Relaxed structures: I41/amd Sn(110) on P6/mmm YCu5(10-10)

3 cells of Sn(110) on 2 of YCu5(10-10), with [1-1-3] along [1-213]; the film is strained by +4.5% and −2.8% in the plane and −0.1% along its normal. The learned potential PET-MAD placed the film on the substrate, for up to three pairs of terminations. DFT then relaxed up to 6 Å on each side of the interface, with the rest of the substrate held and the rest of the film rigid, and the same atoms of each slab alone.

The interface (Cu30Sn18Y6), relaxed in r2SCAN+rVV10:
54
Lattice="4.0101 4.9949 0 -4.0101 4.9949 0 0 0 38.4" pbc="T T F"
Cu -0.005 4.995 7.354
Cu 4.005 4.995 7.354
Cu -2.009 3.792 8.044
Cu 2.001 3.793 8.044
Cu -2.009 6.199 8.044
Cu 2.001 6.199 8.044
Cu -0.004 2.498 8.529
Cu -0.004 7.493 8.529
Cu -2.007 2.499 10.104
Cu 2.003 2.499 10.104
Y -0.007 4.997 10.073
Y 4.003 4.997 10.073
Cu 0 2.498 11.543
Cu 0 7.493 11.543
Cu -2.005 3.746 12.236
Cu 2.005 3.746 12.236
Cu -2.005 6.244 12.236
Cu 2.005 6.244 12.236
Cu 0 0 12.957
Cu 0 4.995 12.957
Y -0.003 2.503 14.375
Cu -2 4.979 14.389
Cu 2.005 5.019 14.39
Y -0.001 7.493 14.378
Cu -4.005 5 15.809
Cu 0.005 5 15.831
Cu 2.013 3.767 16.508
Cu -2.003 6.239 16.506
Cu -2 3.76 16.59
Cu 2.015 6.244 16.594
Cu -0.006 2.517 17.216
Cu 0.021 7.492 17.213
Cu -1.991 7.504 18.548
Y -4.003 4.996 18.667
Y 0.015 5.016 18.709
Cu -2.003 2.504 18.772
Sn 1.954 2.482 20.986
Sn -1.999 4.052 20.982
Sn 2.073 5.928 20.994
Sn -0.194 5.573 22.798
Sn -0.192 8.908 22.881
Sn -0.187 2.25 22.983
Sn 1.609 4.252 24.98
Sn -2.365 5.839 24.998
Sn 1.621 7.577 25.01
Sn -0.499 3.685 27.043
Sn 3.511 5.35 27.043
Sn -0.499 7.015 27.043
Sn 1.505 2.83 29.149
Sn -2.506 4.495 29.149
Sn 1.505 6.16 29.149
Sn -0.509 2.023 31.158
Sn -0.509 5.353 31.158
Sn -0.509 8.683 31.158

The strained slab of I41/amd Sn(110) alone (Sn18), relaxed in r2SCAN+rVV10:
18
Lattice="4.0101 4.9949 0 -4.0101 4.9949 0 0 0 24" pbc="T T F"
Sn -1.961 3.985 6.898
Sn 2.05 5.649 6.898
Sn -1.961 7.315 6.897
Sn -0.22 2.252 8.81
Sn -0.221 5.582 8.81
Sn -0.22 8.911 8.812
Sn 1.666 4.217 10.953
Sn -2.343 5.881 10.954
Sn 1.667 7.545 10.953
Sn -0.546 3.909 12.982
Sn 3.465 5.574 12.982
Sn -0.546 7.239 12.982
Sn 1.458 3.054 15.088
Sn -2.552 4.719 15.088
Sn 1.458 6.384 15.088
Sn -0.556 2.247 17.097
Sn -0.556 5.577 17.097
Sn -0.556 8.907 17.097

The interface (Cu30Sn18Y6), relaxed in r2SCAN+rVV10:
54
Lattice="4.0101 4.9949 0 -4.0101 4.9949 0 0 0 38.4" pbc="T T F"
Y -0.002 2.497 7.677
Cu -2.009 4.994 7.662
Cu 2.001 4.994 7.662
Y -0.002 7.491 7.677
Cu -0.004 4.995 9.05
Cu 4.006 4.995 9.05
Cu -2.007 3.736 9.749
Cu 2.003 3.736 9.749
Cu -2.008 6.25 9.749
Cu 2.002 6.25 9.749
Cu -0.002 2.498 10.475
Cu -0.002 7.493 10.475
Y 0.001 0.003 11.903
Cu 2.004 2.496 11.904
Y 0.001 4.998 11.903
Cu 2.004 7.491 11.904
Cu 0 2.497 13.319
Cu 0 7.492 13.319
Cu -2.005 3.746 14.04
Cu 2.005 3.746 14.04
Cu -2.005 6.244 14.04
Cu 2.005 6.244 14.04
Cu 0.001 0.008 14.741
Cu 0 4.992 14.739
Y 0.039 2.506 16.236
Cu 2.008 4.92 16.173
Cu -2.005 5.075 16.178
Y -0.035 7.494 16.204
Cu -0.002 5.018 17.778
Cu -0.001 9.979 17.783
Cu -1.988 3.696 18.106
Cu 2.02 6.314 18.087
Cu 1.988 3.737 18.371
Cu -2.025 6.269 18.377
Cu 0.101 7.504 19.091
Cu -0.129 2.504 19.192
Sn 1.804 5.683 20.535
Sn -2.095 4.301 20.56
Sn -1.968 7.483 20.767
Sn -0.412 2.278 22.427
Sn -0.214 9.041 22.643
Sn -0.259 5.58 22.682
Sn -2.524 5.958 24.64
Sn 1.542 4.174 24.68
Sn 1.528 7.521 24.651
Sn -0.657 3.803 26.699
Sn 3.353 5.468 26.699
Sn -0.657 7.133 26.699
Sn 1.347 2.948 28.805
Sn -2.664 4.613 28.805
Sn 1.347 6.278 28.805
Sn -0.667 2.141 30.814
Sn -0.667 5.471 30.814
Sn -0.667 8.801 30.814
